Relaxed structures from a DFT study of the etch step *Al + *NH2 + HF(g) + HF(g) → *Al-F + HF(g) + NH3(g) (HF turning NH2 into NH3, with a second HF as the proton's relay) on AlN(10-10), with one NH2 on each top Al and one H on each top N

They can include metastable forms, forms that only their symmetry keeps from distorting, and reference structures, such as a clean host or a free molecule. Many lattices were held, and may come from another functional. Learned potentials proposed many of the starting structures, and made any amorphous part.

A slab (48 Al, 2 F, 38 H and 60 N atoms), relaxed in r2SCAN+rVV10 with the first 72 atoms held:
148
Lattice="10.556 0 0 -4.6852 8.7729 0 0 0 27.5" pbc="T T F"
H 1.182 0.505 6
H 3.919 1.971 6
H 6.657 3.428 6
H -1.161 4.895 6
H 1.577 6.352 6
H 4.315 7.818 6
H 2.739 0.37 6.476
H 5.476 1.83 6.475
H 8.215 3.294 6.476
H 0.396 4.754 6.476
H 3.135 6.218 6.476
H 5.872 7.679 6.476
N 1.778 0.233 6.77
N 4.515 1.695 6.77
N 7.253 3.156 6.77
N -0.566 4.62 6.77
N 2.173 6.081 6.771
N 4.91 7.544 6.77
H 8.093 1.277 7.665
H 0.274 2.738 7.665
H 3.012 4.201 7.665
H 5.75 5.662 7.665
H -2.068 7.125 7.665
H 0.67 8.586 7.665
Al 1.391 0.721 8.49
Al 4.128 2.183 8.49
Al 6.866 3.645 8.49
Al -0.952 5.107 8.49
Al 1.786 6.569 8.49
Al 4.524 8.031 8.49
N 8.298 0.921 8.607
N 0.48 2.384 8.607
N 3.218 3.846 8.607
N 5.956 5.308 8.607
N -1.863 6.77 8.607
N 0.875 8.232 8.607
N 3.023 0.95 9.423
N 5.761 2.412 9.423
N -2.057 3.875 9.423
N 0.681 5.337 9.423
N 3.418 6.799 9.423
N -4.4 8.261 9.423
Al 6.633 0.752 9.457
Al 9.371 2.214 9.457
Al 1.553 3.676 9.457
Al 4.29 5.138 9.457
Al 7.028 6.6 9.457
Al -0.79 8.062 9.457
Al 0.003 0.001 11.213
N 6.924 0.212 11.232
Al 2.741 1.463 11.213
N -0.894 1.674 11.232
Al 5.479 2.925 11.213
N 1.843 3.136 11.232
Al -2.339 4.387 11.213
N 4.581 4.598 11.232
Al 0.398 5.849 11.213
N -3.237 6.06 11.232
Al 3.136 7.311 11.213
N -0.499 7.522 11.232
Al 5.278 0.001 12.131
N 1.648 0.213 12.116
Al 8.016 1.463 12.131
N 4.386 1.676 12.116
Al 0.198 2.925 12.131
N 7.124 3.138 12.116
Al 2.936 4.387 12.131
N -0.694 4.6 12.116
Al 5.673 5.849 12.131
N 2.043 6.062 12.116
Al -2.145 7.311 12.131
N 4.781 7.524 12.116
Al 1.37 0.735 13.905
N 8.292 0.944 13.92
Al 4.108 2.197 13.908
N 0.476 2.407 13.92
Al 6.843 3.652 13.907
N 3.215 3.869 13.919
Al -0.972 5.116 13.902
N 5.948 5.325 13.915
Al 1.769 6.581 13.903
N -1.867 6.791 13.915
Al 4.501 8.044 13.904
N 0.874 8.255 13.916
Al 6.647 0.734 14.825
N 3.016 0.946 14.808
Al -1.169 2.19 14.824
N 5.751 2.407 14.816
Al 1.573 3.652 14.824
N -2.063 3.865 14.801
Al 4.306 5.116 14.826
N 0.676 5.327 14.797
Al 7.036 6.579 14.801
N 3.413 6.792 14.804
Al -0.773 8.048 14.802
N -4.406 8.255 14.799
Al 10.541 0.021 16.577
N 6.922 0.213 16.61
Al 2.729 1.487 16.593
N 9.661 1.671 16.612
Al 5.46 2.945 16.6
N 1.851 3.139 16.613
Al 8.198 4.4 16.571
N 4.582 4.602 16.616
Al 0.395 5.874 16.563
N 7.314 6.056 16.587
Al 3.136 7.341 16.58
N -0.496 7.523 16.585
N 1.661 0.18 17.419
N 4.396 1.644 17.442
N 7.135 3.12 17.429
N -0.683 4.595 17.402
N 2.055 6.055 17.412
Al -2.141 7.295 17.432
N 4.799 7.505 17.425
Al 0.204 2.898 17.545
Al 5.68 5.835 17.546
Al 0.61 8.744 17.538
Al 8.026 1.44 17.557
Al 2.943 4.371 17.56
H 1.494 0.431 18.406
H 4.205 1.9 18.42
H 6.997 3.471 18.386
H -0.805 4.791 18.397
H 1.847 6.324 18.377
H 4.582 7.904 18.357
N 8.293 0.846 19.253
N 0.259 2.603 19.321
N 3.123 4.049 19.323
N 6.068 5.372 19.279
N -1.912 6.849 19.292
N 0.717 8.18 19.284
H -2.293 5.936 19.55
H -0.918 6.968 19.556
H 5.436 4.668 19.655
H 1.607 7.933 19.701
H 7.479 0.727 19.844
H 8.976 1.376 19.788
H 0.396 1.696 19.756
H 0.869 3.241 19.825
H 3.066 3.155 19.797
H -2.462 7.552 19.848
H 4.916 0.007 19.95
H 3.299 4.774 20.005
H 6.074 6.123 19.965
F 3.292 1.242 20.206
F 1.352 0.035 20.336
H 2.367 0.718 20.338

A slab (48 Al, 2 F, 38 H and 60 N atoms), relaxed in r2SCAN+rVV10 with the first 72 atoms held:
148
Lattice="10.556 0 0 -4.6852 8.7729 0 0 0 27.5" pbc="T T F"
H 1.182 0.505 6
H 3.919 1.971 6
H 6.657 3.428 6
H -1.161 4.895 6
H 1.577 6.352 6
H 4.315 7.818 6
H 2.739 0.37 6.476
H 5.476 1.83 6.475
H 8.215 3.294 6.476
H 0.396 4.754 6.476
H 3.135 6.218 6.476
H 5.872 7.679 6.476
N 1.778 0.233 6.77
N 4.515 1.695 6.77
N 7.253 3.156 6.77
N -0.566 4.62 6.77
N 2.173 6.081 6.771
N 4.91 7.544 6.77
H 8.093 1.277 7.665
H 0.274 2.738 7.665
H 3.012 4.201 7.665
H 5.75 5.662 7.665
H -2.068 7.125 7.665
H 0.67 8.586 7.665
Al 1.391 0.721 8.49
Al 4.128 2.183 8.49
Al 6.866 3.645 8.49
Al -0.952 5.107 8.49
Al 1.786 6.569 8.49
Al 4.524 8.031 8.49
N 8.298 0.921 8.607
N 0.48 2.384 8.607
N 3.218 3.846 8.607
N 5.956 5.308 8.607
N -1.863 6.77 8.607
N 0.875 8.232 8.607
N 3.023 0.95 9.423
N 5.761 2.412 9.423
N -2.057 3.875 9.423
N 0.681 5.337 9.423
N 3.418 6.799 9.423
N -4.4 8.261 9.423
Al 6.633 0.752 9.457
Al 9.371 2.214 9.457
Al 1.553 3.676 9.457
Al 4.29 5.138 9.457
Al 7.028 6.6 9.457
Al -0.79 8.062 9.457
Al 0.003 0.001 11.213
N 6.924 0.212 11.232
Al 2.741 1.463 11.213
N -0.894 1.674 11.232
Al 5.479 2.925 11.213
N 1.843 3.136 11.232
Al -2.339 4.387 11.213
N 4.581 4.598 11.232
Al 0.398 5.849 11.213
N -3.237 6.06 11.232
Al 3.136 7.311 11.213
N -0.499 7.522 11.232
Al 5.278 0.001 12.131
N 1.648 0.213 12.116
Al 8.016 1.463 12.131
N 4.386 1.676 12.116
Al 0.198 2.925 12.131
N 7.124 3.138 12.116
Al 2.936 4.387 12.131
N -0.694 4.6 12.116
Al 5.673 5.849 12.131
N 2.043 6.062 12.116
Al -2.145 7.311 12.131
N 4.781 7.524 12.116
Al 1.371 0.731 13.904
N 8.288 0.946 13.922
Al 4.111 2.19 13.904
N 0.473 2.403 13.917
Al 6.846 3.66 13.902
N 3.215 3.865 13.913
Al -0.974 5.123 13.901
N 5.958 5.337 13.923
Al 1.764 6.582 13.901
N -1.865 6.795 13.924
Al 4.498 8.046 13.9
N 0.868 8.252 13.922
Al 6.639 0.726 14.839
N 3.02 0.935 14.803
Al 9.379 2.198 14.817
N 5.759 2.407 14.791
Al 1.57 3.651 14.811
N -2.066 3.879 14.807
Al 4.303 5.123 14.806
N 0.673 5.323 14.793
Al -3.505 6.588 14.835
N 3.41 6.797 14.794
Al -0.768 8.034 14.84
N 6.145 8.254 14.796
Al 10.512 0.021 16.556
N 6.895 0.216 16.628
Al 2.744 1.478 16.572
N 9.652 1.679 16.603
Al 5.47 2.946 16.559
N 1.851 3.123 16.595
Al -2.358 4.436 16.574
N 4.585 4.6 16.584
Al 0.401 5.872 16.563
N -3.222 6.105 16.649
Al 3.098 7.341 16.569
N -0.493 7.507 16.634
N 1.601 0.213 17.413
N 4.416 1.673 17.416
N 7.132 3.141 17.413
N -0.674 4.575 17.411
N 2.067 6.01 17.391
N 4.771 7.51 17.422
Al 8.009 1.446 17.533
Al 0.215 2.892 17.513
Al 2.954 4.358 17.522
Al 5.655 5.842 17.503
Al -2.094 7.374 17.621
Al 0.561 8.736 17.689
H 4.212 2.07 18.345
H 1.839 6.413 18.32
H 1.454 0.575 18.358
H 6.972 3.437 18.38
H -0.811 4.809 18.392
H 4.564 7.91 18.351
F -1.101 8.527 18.952
N 3.242 3.791 19.248
N 1.319 8.071 19.237
N 8.404 1.012 19.266
N 0.354 2.622 19.314
N 5.839 5.295 19.267
N -2.273 6.453 19.404
H 2.307 8.168 19.437
H 5.305 4.452 19.473
H -2.974 5.673 19.451
H 9.178 1.578 19.615
H 2.53 3.15 19.585
H 0.69 1.82 19.833
H -1.366 6.195 19.788
H 0.509 3.43 19.904
H 2.783 0.246 20.034
H 7.666 1.053 19.959
H 3.366 4.484 19.977
H 5.568 5.96 19.987
H -2.623 7.156 20.061
H 0.811 8.133 20.108
F 2.064 0.374 20.68

A slab (48 Al, 1 F, 34 H and 59 N atoms), relaxed in r2SCAN+rVV10 with the first 72 atoms held:
142
Lattice="10.556 0 0 -4.6852 8.7729 0 0 0 27.5" pbc="T T F"
H 1.182 0.505 6
H 3.919 1.971 6
H 6.657 3.428 6
H -1.161 4.895 6
H 1.577 6.352 6
H 4.315 7.818 6
H 2.739 0.37 6.476
H 5.476 1.83 6.475
H 8.215 3.294 6.476
H 0.396 4.754 6.476
H 3.135 6.218 6.476
H 5.872 7.679 6.476
N 1.778 0.233 6.77
N 4.515 1.695 6.77
N 7.253 3.156 6.77
N -0.566 4.62 6.77
N 2.173 6.081 6.771
N 4.91 7.544 6.77
H 8.093 1.277 7.665
H 0.274 2.738 7.665
H 3.012 4.201 7.665
H 5.75 5.662 7.665
H -2.068 7.125 7.665
H 0.67 8.586 7.665
Al 1.391 0.721 8.49
Al 4.128 2.183 8.49
Al 6.866 3.645 8.49
Al -0.952 5.107 8.49
Al 1.786 6.569 8.49
Al 4.524 8.031 8.49
N 8.298 0.921 8.607
N 0.48 2.384 8.607
N 3.218 3.846 8.607
N 5.956 5.308 8.607
N -1.863 6.77 8.607
N 0.875 8.232 8.607
N 3.023 0.95 9.423
N 5.761 2.412 9.423
N -2.057 3.875 9.423
N 0.681 5.337 9.423
N 3.418 6.799 9.423
N -4.4 8.261 9.423
Al 6.633 0.752 9.457
Al 9.371 2.214 9.457
Al 1.553 3.676 9.457
Al 4.29 5.138 9.457
Al 7.028 6.6 9.457
Al -0.79 8.062 9.457
Al 0.003 0.001 11.213
N 6.924 0.212 11.232
Al 2.741 1.463 11.213
N -0.894 1.674 11.232
Al 5.479 2.925 11.213
N 1.843 3.136 11.232
Al -2.339 4.387 11.213
N 4.581 4.598 11.232
Al 0.398 5.849 11.213
N -3.237 6.06 11.232
Al 3.136 7.311 11.213
N -0.499 7.522 11.232
Al 5.278 0.001 12.131
N 1.648 0.213 12.116
Al 8.016 1.463 12.131
N 4.386 1.676 12.116
Al 0.198 2.925 12.131
N 7.124 3.138 12.116
Al 2.936 4.387 12.131
N -0.694 4.6 12.116
Al 5.673 5.849 12.131
N 2.043 6.062 12.116
Al -2.145 7.311 12.131
N 4.781 7.524 12.116
Al 1.369 0.733 13.905
N 8.294 0.945 13.92
Al 4.108 2.196 13.904
N 0.477 2.406 13.919
Al 6.845 3.654 13.905
N 3.215 3.87 13.92
Al -0.973 5.118 13.904
N 5.951 5.328 13.917
Al 1.766 6.579 13.905
N -1.867 6.792 13.916
Al 4.502 8.043 13.905
N 0.874 8.255 13.917
Al 6.648 0.732 14.824
N 3.015 0.944 14.802
Al -1.168 2.193 14.822
N 5.753 2.405 14.803
Al 1.57 3.656 14.821
N -2.063 3.867 14.803
Al 4.307 5.119 14.824
N 0.671 5.327 14.8
Al 7.041 6.579 14.811
N 3.412 6.793 14.802
Al -0.772 8.045 14.808
N -4.407 8.255 14.805
Al 10.542 0.023 16.581
N 6.927 0.219 16.613
Al 2.73 1.486 16.579
N -0.887 1.682 16.613
Al 5.465 2.943 16.579
N 1.852 3.142 16.61
Al 8.197 4.402 16.577
N 4.594 4.604 16.613
Al 0.388 5.869 16.574
N -3.233 6.062 16.6
Al 3.117 7.331 16.579
N -0.497 7.526 16.592
N 1.662 0.185 17.43
N 4.397 1.647 17.424
N 7.128 3.115 17.424
N -0.694 4.584 17.43
N 2.051 6.03 17.413
N 4.785 7.504 17.423
Al 8.033 1.452 17.544
Al 0.22 2.913 17.542
Al 2.958 4.379 17.544
Al 5.692 5.839 17.547
Al -2.132 7.302 17.473
Al 0.609 8.745 17.542
H 1.822 6.44 18.337
H 1.451 0.534 18.376
H 4.187 1.984 18.373
H 6.929 3.492 18.363
H -0.849 4.918 18.386
H 4.571 7.849 18.369
F -1.843 6.845 19.078
N 0.896 8.125 19.221
N 8.368 0.956 19.265
N 0.598 2.418 19.255
N 3.339 3.882 19.261
N 6.113 5.359 19.261
H 9.319 1.058 19.604
H 1.552 2.568 19.571
H 4.304 3.943 19.568
H 7.003 5.713 19.602
H 0.137 7.845 19.827
H 1.701 8.399 19.768
H 7.745 1.205 20.023
H -0.02 2.627 20.029
H 2.756 4.176 20.035
H 5.44 5.516 20.002

A slab (48 Al, 1 F, 34 H and 59 N atoms), relaxed in r2SCAN+rVV10 with the first 72 atoms held:
142
Lattice="10.556 0 0 -4.6852 8.7729 0 0 0 27.5" pbc="T T F"
H 1.182 0.505 6
H 3.919 1.971 6
H 6.657 3.428 6
H -1.161 4.895 6
H 1.577 6.352 6
H 4.315 7.818 6
H 2.739 0.37 6.476
H 5.476 1.83 6.475
H 8.215 3.294 6.476
H 0.396 4.754 6.476
H 3.135 6.218 6.476
H 5.872 7.679 6.476
N 1.778 0.233 6.77
N 4.515 1.695 6.77
N 7.253 3.156 6.77
N -0.566 4.62 6.77
N 2.173 6.081 6.771
N 4.91 7.544 6.77
H 8.093 1.277 7.665
H 0.274 2.738 7.665
H 3.012 4.201 7.665
H 5.75 5.662 7.665
H -2.068 7.125 7.665
H 0.67 8.586 7.665
Al 1.391 0.721 8.49
Al 4.128 2.183 8.49
Al 6.866 3.645 8.49
Al -0.952 5.107 8.49
Al 1.786 6.569 8.49
Al 4.524 8.031 8.49
N 8.298 0.921 8.607
N 0.48 2.384 8.607
N 3.218 3.846 8.607
N 5.956 5.308 8.607
N -1.863 6.77 8.607
N 0.875 8.232 8.607
N 3.023 0.95 9.423
N 5.761 2.412 9.423
N -2.057 3.875 9.423
N 0.681 5.337 9.423
N 3.418 6.799 9.423
N -4.4 8.261 9.423
Al 6.633 0.752 9.457
Al 9.371 2.214 9.457
Al 1.553 3.676 9.457
Al 4.29 5.138 9.457
Al 7.028 6.6 9.457
Al -0.79 8.062 9.457
Al 0.003 0.001 11.213
N 6.924 0.212 11.232
Al 2.741 1.463 11.213
N -0.894 1.674 11.232
Al 5.479 2.925 11.213
N 1.843 3.136 11.232
Al -2.339 4.387 11.213
N 4.581 4.598 11.232
Al 0.398 5.849 11.213
N -3.237 6.06 11.232
Al 3.136 7.311 11.213
N -0.499 7.522 11.232
Al 5.278 0.001 12.131
N 1.648 0.213 12.116
Al 8.016 1.463 12.131
N 4.386 1.676 12.116
Al 0.198 2.925 12.131
N 7.124 3.138 12.116
Al 2.936 4.387 12.131
N -0.694 4.6 12.116
Al 5.673 5.849 12.131
N 2.043 6.062 12.116
Al -2.145 7.311 12.131
N 4.781 7.524 12.116
Al 1.37 0.734 13.903
N 8.294 0.943 13.921
Al 4.109 2.195 13.906
N 0.477 2.407 13.919
Al 6.846 3.655 13.904
N 3.215 3.868 13.919
Al -0.973 5.117 13.904
N 5.951 5.328 13.916
Al 1.766 6.579 13.904
N -1.866 6.792 13.916
Al 4.502 8.042 13.906
N 0.873 8.254 13.917
Al 6.647 0.732 14.824
N 3.016 0.942 14.804
Al -1.169 2.193 14.821
N 5.755 2.406 14.803
Al 1.571 3.655 14.82
N -2.063 3.866 14.802
Al 4.307 5.118 14.824
N 0.673 5.327 14.803
Al 7.04 6.579 14.81
N 3.409 6.79 14.8
Al -0.772 8.043 14.81
N -4.404 8.256 14.8
Al 10.542 0.023 16.577
N 6.916 0.212 16.614
Al 2.73 1.487 16.579
N -0.888 1.684 16.611
Al 5.473 2.947 16.58
N 1.851 3.143 16.611
Al 8.198 4.398 16.576
N 4.594 4.602 16.612
Al 0.389 5.866 16.576
N -3.232 6.057 16.597
Al 3.118 7.329 16.577
N -0.496 7.521 16.597
N 1.662 0.184 17.432
N 4.398 1.658 17.417
N 7.14 3.105 17.429
N -0.693 4.583 17.427
N 2.048 6.037 17.429
N 4.791 7.493 17.398
Al 8.034 1.43 17.547
Al 0.218 2.913 17.538
Al 2.961 4.376 17.546
Al 5.692 5.84 17.544
Al -2.136 7.296 17.474
Al 0.595 8.754 17.54
H 4.583 7.898 18.326
H 1.444 0.53 18.378
H 4.179 1.992 18.366
H 6.937 3.468 18.373
H -0.854 4.909 18.384
H 1.866 6.43 18.366
F -1.853 6.8 19.072
N 8.359 0.839 19.226
N 0.561 2.429 19.259
N 3.332 3.872 19.263
N 6.092 5.363 19.263
N 0.795 8.185 19.264
H 1.509 2.566 19.596
H 4.295 3.948 19.574
H 6.986 5.695 19.613
H 0.006 7.669 19.643
H 7.732 0.28 19.784
H 9.192 1.063 19.751
H 5.751 0.079 19.979
H -0.071 2.633 20.024
H 2.741 4.157 20.034
H 5.414 5.543 19.995

A slab (48 Al, 1 F, 34 H and 59 N atoms), relaxed in r2SCAN+rVV10 with the first 72 atoms held:
142
Lattice="10.556 0 0 -4.6852 8.7729 0 0 0 27.5" pbc="T T F"
H 1.182 0.505 6
H 3.919 1.971 6
H 6.657 3.428 6
H -1.161 4.895 6
H 1.577 6.352 6
H 4.315 7.818 6
H 2.739 0.37 6.476
H 5.476 1.83 6.475
H 8.215 3.294 6.476
H 0.396 4.754 6.476
H 3.135 6.218 6.476
H 5.872 7.679 6.476
N 1.778 0.233 6.77
N 4.515 1.695 6.77
N 7.253 3.156 6.77
N -0.566 4.62 6.77
N 2.173 6.081 6.771
N 4.91 7.544 6.77
H 8.093 1.277 7.665
H 0.274 2.738 7.665
H 3.012 4.201 7.665
H 5.75 5.662 7.665
H -2.068 7.125 7.665
H 0.67 8.586 7.665
Al 1.391 0.721 8.49
Al 4.128 2.183 8.49
Al 6.866 3.645 8.49
Al -0.952 5.107 8.49
Al 1.786 6.569 8.49
Al 4.524 8.031 8.49
N 8.298 0.921 8.607
N 0.48 2.384 8.607
N 3.218 3.846 8.607
N 5.956 5.308 8.607
N -1.863 6.77 8.607
N 0.875 8.232 8.607
N 3.023 0.95 9.423
N 5.761 2.412 9.423
N -2.057 3.875 9.423
N 0.681 5.337 9.423
N 3.418 6.799 9.423
N -4.4 8.261 9.423
Al 6.633 0.752 9.457
Al 9.371 2.214 9.457
Al 1.553 3.676 9.457
Al 4.29 5.138 9.457
Al 7.028 6.6 9.457
Al -0.79 8.062 9.457
Al 0.003 0.001 11.213
N 6.924 0.212 11.232
Al 2.741 1.463 11.213
N -0.894 1.674 11.232
Al 5.479 2.925 11.213
N 1.843 3.136 11.232
Al -2.339 4.387 11.213
N 4.581 4.598 11.232
Al 0.398 5.849 11.213
N -3.237 6.06 11.232
Al 3.136 7.311 11.213
N -0.499 7.522 11.232
Al 5.278 0.001 12.131
N 1.648 0.213 12.116
Al 8.016 1.463 12.131
N 4.386 1.676 12.116
Al 0.198 2.925 12.131
N 7.124 3.138 12.116
Al 2.936 4.387 12.131
N -0.694 4.6 12.116
Al 5.673 5.849 12.131
N 2.043 6.062 12.116
Al -2.145 7.311 12.131
N 4.781 7.524 12.116
Al 1.369 0.734 13.905
N 8.294 0.945 13.92
Al 4.108 2.196 13.905
N 0.477 2.406 13.919
Al 6.845 3.655 13.905
N 3.215 3.87 13.92
Al -0.973 5.118 13.904
N 5.951 5.328 13.917
Al 1.766 6.579 13.905
N -1.867 6.792 13.916
Al 4.502 8.043 13.905
N 0.874 8.255 13.917
Al 6.648 0.733 14.824
N 3.015 0.944 14.802
Al -1.168 2.193 14.822
N 5.753 2.405 14.803
Al 1.57 3.656 14.821
N -2.063 3.867 14.804
Al 4.307 5.119 14.824
N 0.671 5.327 14.8
Al 7.041 6.579 14.81
N 3.412 6.793 14.802
Al -0.772 8.045 14.808
N -4.407 8.255 14.805
Al 10.542 0.023 16.581
N 6.927 0.219 16.614
Al 2.731 1.487 16.579
N -0.887 1.682 16.613
Al 5.464 2.944 16.58
N 1.852 3.141 16.61
Al 8.198 4.402 16.577
N 4.593 4.604 16.613
Al 0.388 5.869 16.575
N -3.233 6.062 16.599
Al 3.118 7.331 16.579
N -0.496 7.526 16.592
N 1.662 0.186 17.43
N 4.398 1.647 17.424
N 7.128 3.116 17.425
N -0.693 4.584 17.431
N 2.052 6.03 17.413
N 4.785 7.505 17.422
Al 8.033 1.452 17.544
Al 0.22 2.913 17.542
Al 2.958 4.378 17.545
Al 5.692 5.84 17.546
Al -2.133 7.302 17.472
Al 0.609 8.746 17.543
H 1.823 6.439 18.337
H 1.452 0.529 18.378
H 4.187 1.987 18.373
H 6.927 3.492 18.364
H -0.849 4.917 18.387
H 4.57 7.851 18.368
F -1.847 6.845 19.078
N 0.89 8.123 19.221
N 8.368 0.954 19.266
N 0.593 2.42 19.257
N 3.338 3.877 19.261
N 6.104 5.365 19.263
H 9.318 1.067 19.605
H 1.549 2.556 19.572
H 4.301 3.95 19.574
H 6.993 5.714 19.61
H 0.126 7.833 19.818
H 1.686 8.398 19.78
H 7.742 1.202 20.021
H -0.021 2.643 20.029
H 2.747 4.156 20.034
H 5.427 5.529 19.998

A slab (48 Al, 1 F, 34 H and 59 N atoms), relaxed in r2SCAN+rVV10 with the first 72 atoms held:
142
Lattice="10.556 0 0 -4.6852 8.7729 0 0 0 27.5" pbc="T T F"
H 1.182 0.505 6
H 3.919 1.971 6
H 6.657 3.428 6
H -1.161 4.895 6
H 1.577 6.352 6
H 4.315 7.818 6
H 2.739 0.37 6.476
H 5.476 1.83 6.475
H 8.215 3.294 6.476
H 0.396 4.754 6.476
H 3.135 6.218 6.476
H 5.872 7.679 6.476
N 1.778 0.233 6.77
N 4.515 1.695 6.77
N 7.253 3.156 6.77
N -0.566 4.62 6.77
N 2.173 6.081 6.771
N 4.91 7.544 6.77
H 8.093 1.277 7.665
H 0.274 2.738 7.665
H 3.012 4.201 7.665
H 5.75 5.662 7.665
H -2.068 7.125 7.665
H 0.67 8.586 7.665
Al 1.391 0.721 8.49
Al 4.128 2.183 8.49
Al 6.866 3.645 8.49
Al -0.952 5.107 8.49
Al 1.786 6.569 8.49
Al 4.524 8.031 8.49
N 8.298 0.921 8.607
N 0.48 2.384 8.607
N 3.218 3.846 8.607
N 5.956 5.308 8.607
N -1.863 6.77 8.607
N 0.875 8.232 8.607
N 3.023 0.95 9.423
N 5.761 2.412 9.423
N -2.057 3.875 9.423
N 0.681 5.337 9.423
N 3.418 6.799 9.423
N -4.4 8.261 9.423
Al 6.633 0.752 9.457
Al 9.371 2.214 9.457
Al 1.553 3.676 9.457
Al 4.29 5.138 9.457
Al 7.028 6.6 9.457
Al -0.79 8.062 9.457
Al 0.003 0.001 11.213
N 6.924 0.212 11.232
Al 2.741 1.463 11.213
N -0.894 1.674 11.232
Al 5.479 2.925 11.213
N 1.843 3.136 11.232
Al -2.339 4.387 11.213
N 4.581 4.598 11.232
Al 0.398 5.849 11.213
N -3.237 6.06 11.232
Al 3.136 7.311 11.213
N -0.499 7.522 11.232
Al 5.278 0.001 12.131
N 1.648 0.213 12.116
Al 8.016 1.463 12.131
N 4.386 1.676 12.116
Al 0.198 2.925 12.131
N 7.124 3.138 12.116
Al 2.936 4.387 12.131
N -0.694 4.6 12.116
Al 5.673 5.849 12.131
N 2.043 6.062 12.116
Al -2.145 7.311 12.131
N 4.781 7.524 12.116
Al 1.369 0.733 13.905
N 8.294 0.945 13.92
Al 4.108 2.196 13.904
N 0.477 2.406 13.919
Al 6.845 3.654 13.905
N 3.215 3.87 13.92
Al -0.973 5.118 13.904
N 5.951 5.328 13.917
Al 1.766 6.579 13.905
N -1.867 6.792 13.916
Al 4.502 8.043 13.905
N 0.874 8.255 13.917
Al 6.649 0.732 14.823
N 3.015 0.944 14.802
Al -1.167 2.193 14.822
N 5.753 2.405 14.803
Al 1.571 3.656 14.821
N -2.063 3.866 14.803
Al 4.307 5.119 14.824
N 0.671 5.327 14.8
Al 7.041 6.579 14.811
N 3.412 6.793 14.802
Al -0.772 8.045 14.808
N -4.407 8.255 14.805
Al 10.542 0.023 16.581
N 6.927 0.219 16.613
Al 2.73 1.486 16.579
N -0.886 1.682 16.613
Al 5.465 2.943 16.579
N 1.853 3.142 16.611
Al 8.198 4.402 16.577
N 4.594 4.604 16.613
Al 0.388 5.869 16.574
N -3.233 6.062 16.6
Al 3.117 7.33 16.579
N -0.496 7.526 16.592
N 1.662 0.185 17.43
N 4.398 1.646 17.424
N 7.128 3.115 17.424
N -0.694 4.584 17.43
N 2.051 6.03 17.413
N 4.785 7.504 17.423
Al 8.033 1.452 17.544
Al 0.22 2.913 17.542
Al 2.959 4.379 17.544
Al 5.692 5.839 17.547
Al -2.132 7.302 17.474
Al 0.61 8.745 17.542
H 1.822 6.44 18.336
H 1.451 0.534 18.376
H 4.187 1.983 18.373
H 6.929 3.492 18.363
H -0.849 4.918 18.386
H 4.571 7.849 18.369
F -1.842 6.844 19.078
N 0.901 8.126 19.221
N 8.367 0.956 19.266
N 0.598 2.418 19.255
N 3.339 3.883 19.261
N 6.112 5.361 19.261
H 9.318 1.057 19.605
H 1.552 2.569 19.571
H 4.303 3.944 19.569
H 7.002 5.713 19.603
H 0.144 7.848 19.832
H 1.71 8.397 19.763
H 7.744 1.209 20.023
H -0.021 2.626 20.028
H 2.755 4.177 20.035
H 5.439 5.519 20.001
